Relaxed structures from a DFT study of the reaction O-H* + SiMe3(NHSiMe3) → O-SiMe3* + SiMe3(NH2) (first ligand exchange) on hydroxylated α-Al2O3(0001), with 15.3 bridging OH per nm²

They can include metastable forms and reference structures, such as a clean host or a free molecule. Learned potentials proposed many of the starting structures, and made any amorphous part.

A slab (Al49C3H29O84Si), relaxed in r2SCAN+rVV10 with the first 35 atoms held:
166
Lattice="12.5758 0 0 -6.2879 10.891 0 0 0 25" pbc="T T F"
Al 0.001 0 6
Al 8.085 1.556 6
Al 3.594 3.112 6
Al -0.897 4.668 6
Al 7.187 6.224 6
Al 2.696 7.78 6
Al -1.796 9.335 6
O 11.002 0.59 6.137
O 1.299 1.069 6.137
O 3.871 1.453 6.137
O 6.511 2.146 6.137
O 9.383 2.625 6.137
O -0.621 3.009 6.137
O 2.019 3.702 6.137
O 4.892 4.181 6.137
O 7.464 4.565 6.137
O -2.472 5.258 6.137
O 0.401 5.737 6.137
O 2.972 6.121 6.137
O 5.612 6.814 6.137
O -4.091 7.293 6.137
O -1.519 7.677 6.137
O 1.121 8.369 6.137
O 3.994 8.848 6.137
O 6.565 9.233 6.137
O -3.37 9.925 6.137
O -0.498 10.404 6.137
O 2.074 10.789 6.137
Al 5.391 1.038 7.002
Al 0.899 2.594 7.002
Al 8.984 4.149 7.002
Al 4.492 5.705 7.002
Al 0.001 7.261 7.002
Al -4.491 8.817 7.002
Al 3.594 10.373 7.002
Al 2.695 0.518 7.278
Al 10.78 2.075 7.28
Al 6.289 3.631 7.28
Al 1.797 5.188 7.283
Al -2.693 6.742 7.28
Al 5.389 8.3 7.283
Al 0.9 9.854 7.28
O 4.278 0.063 8.277
O 6.79 0.561 8.276
O 9.598 0.936 8.277
O -0.214 1.622 8.278
O 2.299 2.114 8.273
O 5.106 2.489 8.278
O 7.867 3.18 8.282
O 10.38 3.672 8.275
O 0.617 4.047 8.279
O 3.376 4.736 8.284
O 5.888 5.226 8.277
O 8.697 5.6 8.279
O -1.11 6.286 8.282
O 1.404 6.782 8.286
O 4.201 7.152 8.291
O 6.969 7.845 8.277
O -3.09 8.337 8.273
O -0.277 8.709 8.279
O 2.475 9.403 8.282
O 4.992 9.895 8.275
O -4.772 10.269 8.276
Al 3.592 3.11 9.144
Al -0.896 4.662 9.148
Al 7.182 6.225 9.144
Al -1.789 9.329 9.144
Al 0.002 0 9.151
Al 8.088 1.556 9.151
Al 2.694 7.788 9.172
Al 5.393 1.032 9.606
Al 0.896 2.593 9.61
Al 8.979 4.153 9.61
Al 4.482 5.708 9.616
Al 0.008 7.256 9.616
Al -4.491 8.82 9.604
Al 3.592 10.376 9.614
O -0.63 3.235 10.448
O 6.569 9.467 10.449
O 8.361 0.128 10.461
O 11.188 0.487 10.461
O 1.117 0.965 10.464
O 3.871 1.662 10.457
O 6.693 2.036 10.464
O 9.192 2.528 10.468
O 2.21 3.577 10.46
O 4.703 4.074 10.468
O 7.456 4.794 10.471
O -2.287 5.148 10.465
O 0.228 5.639 10.488
O 2.961 6.325 10.514
O 5.797 6.706 10.463
O 8.305 7.187 10.453
O -1.518 7.894 10.456
O 1.312 8.236 10.489
O 3.801 8.742 10.457
O -3.18 9.806 10.46
O -0.674 10.295 10.457
Al 2.697 0.496 11.383
Al 10.779 2.08 11.384
Al 6.283 3.632 11.373
Al 1.809 5.163 11.424
Al -2.693 6.74 11.38
Al 5.396 8.334 11.377
Al 0.919 9.847 11.382
Al -0.015 0.034 11.728
Al 8.057 1.587 11.726
Al 3.566 3.079 11.704
Al -0.915 4.691 11.715
Al 7.175 6.267 11.705
Al -1.806 9.348 11.708
Al 2.696 7.765 11.77
O 0.631 4.194 12.518
O -0.265 8.871 12.547
O 6.94 0.443 12.61
H 4.839 0.579 12.639
O 9.599 1.123 12.568
O -0.419 1.559 12.621
O 2.446 1.966 12.608
H 0.331 2.177 12.629
O 5.122 2.658 12.552
O 7.641 3.124 12.622
O -2.04 3.569 12.608
H 8.398 3.734 12.648
O 3.162 4.569 12.643
O 5.989 5.17 12.62
O 8.697 5.768 12.568
O -1.317 6.214 12.625
H -0.596 6.865 12.62
O 4.273 7.457 12.589
O 6.788 7.788 12.598
O -2.935 8.221 12.599
H 7.536 8.407 12.631
O 2.291 9.325 12.608
O 5.127 9.819 12.574
H 3.064 9.915 12.63
O -4.763 10.422 12.557
O -2.207 10.863 12.622
H 3.978 5.081 12.67
O 1.656 6.657 12.819
H 4.685 6.654 12.914
H 7.335 0.158 13.438
H 2.839 1.681 13.436
H -1.651 3.276 13.436
H 0.813 4.34 13.446
H 6.381 4.877 13.449
H -2.555 7.947 13.436
H 5.376 9.447 13.422
H 9.779 1.353 13.478
H 5.306 2.84 13.472
H 8.855 6.048 13.469
H -0.129 9.143 13.454
H -4.598 10.651 13.471
Si 1.707 6.634 14.475
H 4.006 5.75 14.916
H 1.256 9.053 14.887
H -0.241 5.092 14.964
H 3.975 7.512 15.062
H -0.238 8.089 15.116
H 1.304 4.208 15.164
C 0.805 5.178 15.27
C 3.411 6.6 15.254
C 0.846 8.111 15.257
H 0.804 5.393 16.343
H 3.278 6.498 16.335
H 1.023 8.076 16.336

A slab (Al49C3H29O84Si), relaxed in r2SCAN+rVV10 with the first 35 atoms held:
166
Lattice="12.5758 0 0 -6.2879 10.891 0 0 0 25" pbc="T T F"
Al 0.001 0 6
Al 8.085 1.556 6
Al 3.594 3.112 6
Al -0.897 4.668 6
Al 7.187 6.224 6
Al 2.696 7.78 6
Al -1.796 9.335 6
O 11.002 0.59 6.137
O 1.299 1.069 6.137
O 3.871 1.453 6.137
O 6.511 2.146 6.137
O 9.383 2.625 6.137
O -0.621 3.009 6.137
O 2.019 3.702 6.137
O 4.892 4.181 6.137
O 7.464 4.565 6.137
O -2.472 5.258 6.137
O 0.401 5.737 6.137
O 2.972 6.121 6.137
O 5.612 6.814 6.137
O -4.091 7.293 6.137
O -1.519 7.677 6.137
O 1.121 8.369 6.137
O 3.994 8.848 6.137
O 6.565 9.233 6.137
O -3.37 9.925 6.137
O -0.498 10.404 6.137
O 2.074 10.789 6.137
Al 5.391 1.038 7.002
Al 0.899 2.594 7.002
Al 8.984 4.149 7.002
Al 4.492 5.705 7.002
Al 0.001 7.261 7.002
Al -4.491 8.817 7.002
Al 3.594 10.373 7.002
Al 2.696 0.518 7.278
Al 10.78 2.075 7.28
Al 6.288 3.631 7.279
Al 1.797 5.189 7.283
Al -2.694 6.742 7.28
Al 5.388 8.3 7.283
Al 0.9 9.854 7.281
O 4.278 0.062 8.278
O 6.789 0.561 8.276
O 9.599 0.936 8.275
O -0.214 1.623 8.28
O 2.298 2.114 8.273
O 5.105 2.488 8.275
O 7.867 3.18 8.282
O 10.381 3.671 8.276
O 0.615 4.046 8.279
O 3.374 4.737 8.283
O 5.888 5.227 8.277
O 8.697 5.6 8.278
O -1.109 6.286 8.284
O 1.404 6.781 8.287
O 4.202 7.152 8.29
O 6.968 7.846 8.278
O -3.09 8.337 8.274
O -0.278 8.71 8.278
O 2.476 9.402 8.283
O 4.992 9.896 8.276
O -4.773 10.269 8.276
Al 8.089 1.555 9.149
Al 3.592 3.111 9.14
Al 7.182 6.225 9.144
Al -1.789 9.329 9.146
Al 0.001 0 9.153
Al -0.897 4.662 9.15
Al 2.694 7.787 9.173
Al 5.392 1.032 9.605
Al 0.896 2.593 9.61
Al 8.978 4.153 9.608
Al 4.482 5.71 9.615
Al 0.01 7.254 9.617
Al -4.493 8.822 9.605
Al 3.594 10.376 9.614
O 8.303 7.187 10.45
O 8.361 0.134 10.453
O 11.188 0.489 10.463
O 1.117 0.965 10.465
O 3.868 1.661 10.454
O 6.692 2.036 10.463
O 9.193 2.529 10.467
O -0.622 3.238 10.462
O 2.201 3.578 10.462
O 4.706 4.07 10.454
O 7.454 4.796 10.468
O -2.287 5.145 10.458
O 0.233 5.635 10.494
O 2.964 6.333 10.513
O 5.792 6.707 10.471
O -1.514 7.899 10.458
O 1.308 8.238 10.487
O 3.807 8.741 10.458
O 6.568 9.467 10.453
O -3.179 9.806 10.461
O -0.674 10.295 10.463
Al 2.696 0.496 11.384
Al 10.779 2.081 11.387
Al 6.281 3.632 11.368
Al 1.813 5.174 11.432
Al -2.696 6.74 11.37
Al 5.396 8.334 11.39
Al 0.919 9.85 11.376
Al -0.015 0.035 11.73
Al 8.056 1.59 11.723
Al 3.566 3.077 11.693
Al -0.915 4.692 11.719
Al 7.174 6.266 11.706
Al -1.805 9.347 11.713
Al 2.704 7.774 11.771
O 5.119 2.659 12.548
O 6.943 0.446 12.613
H 4.836 0.585 12.64
O 9.598 1.125 12.566
O -0.419 1.559 12.625
O 2.445 1.971 12.606
H 0.335 2.172 12.64
O 7.639 3.127 12.618
O -2.042 3.57 12.608
H 8.394 3.74 12.643
O 0.627 4.226 12.575
O 3.175 4.58 12.592
H 3.992 5.085 12.639
O 5.985 5.17 12.618
O 8.695 5.764 12.562
O -1.335 6.219 12.59
H -0.612 6.866 12.624
O 4.269 7.464 12.632
O 6.79 7.787 12.599
O -2.942 8.223 12.595
H 7.54 8.403 12.632
O -0.266 8.874 12.581
O 2.293 9.347 12.565
O 5.128 9.82 12.577
H 3.06 9.944 12.603
O -4.762 10.425 12.559
O -2.207 10.865 12.623
O 1.665 6.681 12.819
H 4.682 6.642 12.91
H 7.364 0.157 13.427
H 2.836 1.69 13.436
H -1.661 3.277 13.439
H 6.374 4.872 13.446
H -2.573 7.943 13.435
H 5.373 9.455 13.43
H 9.777 1.342 13.48
H 5.292 2.853 13.468
H 0.808 4.388 13.501
H 8.866 6.032 13.464
H -0.149 9.215 13.469
H -4.597 10.651 13.473
Si 1.683 6.713 14.479
H -0.526 5.531 14.939
H 3.289 8.574 14.89
H 2.461 4.36 15.02
H 3.799 5.496 15.027
H -0.713 7.271 14.976
H 1.639 9.157 15.063
C -0.026 6.458 15.223
C 2.295 8.306 15.248
C 2.742 5.382 15.28
H 0.103 6.455 16.31
H 2.343 8.145 16.33
H 2.645 5.5 16.364

A slab (Al49C3H29O84Si), relaxed in r2SCAN+rVV10 with the first 35 atoms held:
166
Lattice="12.5758 0 0 -6.2879 10.891 0 0 0 25" pbc="T T F"
Al 0.001 0 6
Al 8.085 1.556 6
Al 3.594 3.112 6
Al -0.897 4.668 6
Al 7.187 6.224 6
Al 2.696 7.78 6
Al -1.796 9.335 6
O 11.002 0.59 6.137
O 1.299 1.069 6.137
O 3.871 1.453 6.137
O 6.511 2.146 6.137
O 9.383 2.625 6.137
O -0.621 3.009 6.137
O 2.019 3.702 6.137
O 4.892 4.181 6.137
O 7.464 4.565 6.137
O -2.472 5.258 6.137
O 0.401 5.737 6.137
O 2.972 6.121 6.137
O 5.612 6.814 6.137
O -4.091 7.293 6.137
O -1.519 7.677 6.137
O 1.121 8.369 6.137
O 3.994 8.848 6.137
O 6.565 9.233 6.137
O -3.37 9.925 6.137
O -0.498 10.404 6.137
O 2.074 10.788 6.137
Al 5.39 1.038 7.002
Al 0.899 2.594 7.002
Al 8.984 4.149 7.002
Al 4.492 5.705 7.002
Al 0.001 7.261 7.002
Al -4.49 8.817 7.002
Al 3.594 10.373 7.002
Al 2.695 0.519 7.279
Al 10.78 2.075 7.28
Al 6.289 3.631 7.28
Al 1.798 5.188 7.283
Al -2.694 6.742 7.281
Al 5.39 8.298 7.282
Al 0.899 9.854 7.28
O 4.276 0.065 8.277
O 6.79 0.56 8.276
O 9.598 0.933 8.278
O -0.215 1.622 8.278
O 2.298 2.115 8.276
O 5.106 2.489 8.278
O 7.869 3.177 8.28
O 10.381 3.672 8.276
O 0.617 4.048 8.28
O 3.376 4.736 8.285
O 5.89 5.225 8.274
O 8.7 5.601 8.278
O -1.111 6.287 8.283
O 1.401 6.784 8.285
O 4.202 7.153 8.289
O 6.971 7.845 8.277
O -3.091 8.338 8.275
O -0.28 8.711 8.28
O 2.475 9.401 8.283
O 4.992 9.894 8.277
O -4.774 10.269 8.277
Al 0.002 0.001 9.149
Al 3.594 3.111 9.149
Al -0.896 4.664 9.149
Al 7.185 6.221 9.147
Al -1.792 9.334 9.144
Al 8.087 1.555 9.15
Al 2.692 7.783 9.166
Al 5.391 1.038 9.608
Al 0.899 2.596 9.611
Al 8.982 4.151 9.609
Al 4.483 5.706 9.618
Al 0.001 7.259 9.615
Al -4.492 8.818 9.607
Al 3.591 10.372 9.611
O 8.362 0.12 10.464
O 11.187 0.479 10.465
O 1.113 0.966 10.465
O 3.872 1.672 10.461
O 6.697 2.033 10.467
O 9.198 2.521 10.465
O -0.627 3.235 10.45
O 2.212 3.585 10.463
O 4.711 4.075 10.464
O 7.465 4.788 10.463
O -2.285 5.148 10.466
O 0.225 5.643 10.488
O 2.949 6.338 10.5
O 5.804 6.699 10.452
O 8.299 7.188 10.461
O -1.524 7.898 10.457
O 1.304 8.246 10.49
O 3.8 8.741 10.461
O 6.565 9.459 10.456
O -3.187 9.815 10.461
O -0.682 10.3 10.456
Al 2.695 0.516 11.384
Al 10.783 2.077 11.381
Al 6.294 3.629 11.384
Al 1.808 5.169 11.419
Al -2.699 6.742 11.381
Al 5.394 8.302 11.367
Al 0.904 9.852 11.384
Al 12.553 0.02 11.722
Al 8.065 1.575 11.722
Al 3.583 3.119 11.714
Al -0.918 4.694 11.717
Al 7.163 6.246 11.718
Al -1.82 9.357 11.706
Al 2.674 7.781 11.758
O 0.63 4.203 12.518
O 4.258 7.318 12.503
O -0.279 8.88 12.543
O 6.942 0.439 12.61
H 4.825 0.597 12.645
O 9.609 1.105 12.566
O -0.419 1.546 12.622
O 2.453 1.997 12.613
H 0.339 2.154 12.629
O 5.123 2.648 12.564
O 7.667 3.098 12.627
O -2.036 3.562 12.61
H 8.422 3.71 12.647
O 3.183 4.63 12.624
O 6.046 5.111 12.615
H 3.924 5.258 12.644
O 8.706 5.769 12.565
O -1.319 6.217 12.628
H -0.597 6.867 12.614
O 6.769 7.77 12.618
O -2.945 8.227 12.599
H 7.525 8.381 12.642
O 2.282 9.321 12.635
O 5.138 9.781 12.6
H 3.043 9.926 12.65
O -4.768 10.436 12.563
O -2.216 10.874 12.623
O 1.627 6.683 12.819
H 7.337 0.156 13.438
H 2.858 1.7 13.431
H -1.639 3.267 13.434
H 0.828 4.326 13.444
H 6.463 4.815 13.428
H 4.484 7.432 13.423
H -2.566 7.954 13.438
H -0.159 9.165 13.449
H 5.515 9.476 13.429
H 9.776 1.36 13.472
H 5.284 2.914 13.469
H 8.871 6.031 13.47
H -4.603 10.688 13.471
Si 1.652 6.677 14.468
H 1.712 4.203 15.04
H 4.09 6.287 14.985
H -0.523 7.834 14.976
H 0.852 8.976 15.05
H 0.037 4.834 15.11
H 3.681 8.027 15.068
C 1.091 5.071 15.284
C 3.323 7.012 15.266
C 0.524 7.955 15.26
H 3.19 6.936 16.349
H 0.58 7.824 16.345
H 1.194 5.231 16.361

A slab (Al49C3H29O84Si), relaxed in r2SCAN+rVV10 with the first 35 atoms held:
166
Lattice="12.5758 0 0 -6.2879 10.891 0 0 0 25" pbc="T T F"
Al 0.001 0 6
Al 8.085 1.556 6
Al 3.594 3.112 6
Al -0.897 4.668 6
Al 7.187 6.224 6
Al 2.696 7.78 6
Al -1.796 9.335 6
O 11.002 0.59 6.137
O 1.299 1.069 6.137
O 3.871 1.453 6.137
O 6.511 2.146 6.137
O 9.383 2.625 6.137
O -0.621 3.009 6.137
O 2.019 3.702 6.137
O 4.892 4.181 6.137
O 7.464 4.565 6.137
O -2.472 5.258 6.137
O 0.401 5.737 6.137
O 2.972 6.121 6.137
O 5.612 6.814 6.137
O -4.091 7.293 6.137
O -1.519 7.677 6.137
O 1.121 8.369 6.137
O 3.994 8.848 6.137
O 6.565 9.233 6.137
O -3.37 9.925 6.137
O -0.498 10.404 6.137
O 2.074 10.788 6.137
Al 5.39 1.038 7.002
Al 0.899 2.594 7.002
Al 8.984 4.149 7.002
Al 4.492 5.705 7.002
Al 0.001 7.261 7.002
Al -4.49 8.817 7.002
Al 3.594 10.373 7.002
Al 2.697 0.518 7.278
Al 10.779 2.073 7.28
Al 6.289 3.631 7.28
Al 1.798 5.188 7.283
Al -2.693 6.743 7.281
Al 5.389 8.3 7.283
Al 0.899 9.855 7.281
O 4.277 0.065 8.277
O 6.789 0.563 8.275
O 9.599 0.936 8.276
O -0.212 1.62 8.278
O 2.298 2.114 8.272
O 5.105 2.492 8.277
O 7.868 3.181 8.282
O 10.38 3.671 8.274
O 0.615 4.047 8.279
O 3.374 4.737 8.287
O 5.888 5.226 8.278
O 8.697 5.6 8.28
O -1.11 6.285 8.281
O 1.404 6.782 8.29
O 4.199 7.151 8.292
O 6.971 7.844 8.277
O -3.087 8.336 8.275
O -0.278 8.708 8.281
O 2.474 9.403 8.282
O 4.992 9.894 8.274
O -4.77 10.267 8.275
Al 3.593 3.109 9.144
Al -0.899 4.663 9.143
Al 7.182 6.225 9.144
Al 8.088 1.556 9.154
Al 2.692 7.792 9.172
Al -1.789 9.334 9.153
Al -6.283 10.886 9.151
Al 5.394 1.036 9.61
Al 0.895 2.584 9.606
Al 8.975 4.151 9.61
Al 4.48 5.711 9.617
Al 0.008 7.26 9.615
Al -4.484 8.818 9.607
Al 3.593 10.377 9.612
O -0.63 3.226 10.448
O 6.574 9.463 10.449
O 8.365 0.138 10.452
O 11.194 0.481 10.459
O 1.123 0.96 10.464
O 3.87 1.669 10.455
O 6.695 2.046 10.461
O 9.195 2.528 10.469
O 2.204 3.575 10.456
O 4.696 4.08 10.47
O 7.454 4.797 10.471
O -2.289 5.141 10.464
O 0.221 5.639 10.491
O 2.953 6.329 10.521
O 5.796 6.708 10.465
O 8.31 7.186 10.456
O -1.511 7.882 10.466
O 1.308 8.241 10.499
O 3.806 8.74 10.451
O -3.171 9.796 10.462
O -0.676 10.296 10.454
Al 2.712 0.49 11.382
Al 10.779 2.061 11.386
Al 6.279 3.638 11.375
Al 1.798 5.155 11.395
Al -2.687 6.736 11.384
Al 5.399 8.333 11.378
Al 0.921 9.883 11.387
Al -0.002 0.028 11.728
Al 8.062 1.602 11.735
Al 3.559 3.088 11.709
Al -0.931 4.65 11.704
Al 7.178 6.268 11.706
Al -1.776 9.335 11.727
Al 2.703 7.783 11.768
O 0.628 4.21 12.518
O 6.921 0.484 12.577
H 4.858 0.562 12.635
O 9.602 1.112 12.561
O -0.411 1.549 12.621
O 2.445 1.968 12.609
H 0.342 2.163 12.632
O 5.113 2.683 12.554
O 7.64 3.139 12.623
O 10.527 3.541 12.605
O 3.135 4.597 12.629
O 5.985 5.183 12.617
O 8.7 5.767 12.57
O -1.332 6.157 12.642
H -0.514 6.665 12.629
O 4.268 7.455 12.596
O 6.79 7.788 12.599
O -2.903 8.206 12.611
H 7.532 8.415 12.631
O -0.234 9.005 12.61
O 2.31 9.351 12.583
O 5.135 9.816 12.57
H 3.075 9.949 12.613
O -4.751 10.414 12.555
O -2.203 10.865 12.606
H 8.391 3.756 12.651
H 3.953 5.105 12.65
H 4.691 6.65 12.905
O 1.596 6.735 12.853
H 0.196 8.192 12.882
H 7.156 0.12 13.433
H 2.837 1.682 13.436
H -1.672 3.259 13.442
H 0.811 4.353 13.445
H 5.369 9.449 13.425
H 9.783 1.305 13.48
H 5.318 2.814 13.478
H 6.361 4.887 13.452
H 8.85 6.057 13.47
H -2.525 7.958 13.458
H -4.578 10.632 13.47
Si 1.726 6.665 14.521
H -0.306 5.216 14.927
H 3.958 5.59 14.885
H 1.484 9.1 14.92
H 4.069 7.349 15.07
H -0.076 8.309 15.146
H 1.185 4.263 15.197
C 3.44 6.478 15.25
C 0.727 5.255 15.281
C 0.999 8.202 15.304
H 3.315 6.364 16.332
H 0.691 5.471 16.353
H 1.173 8.142 16.383
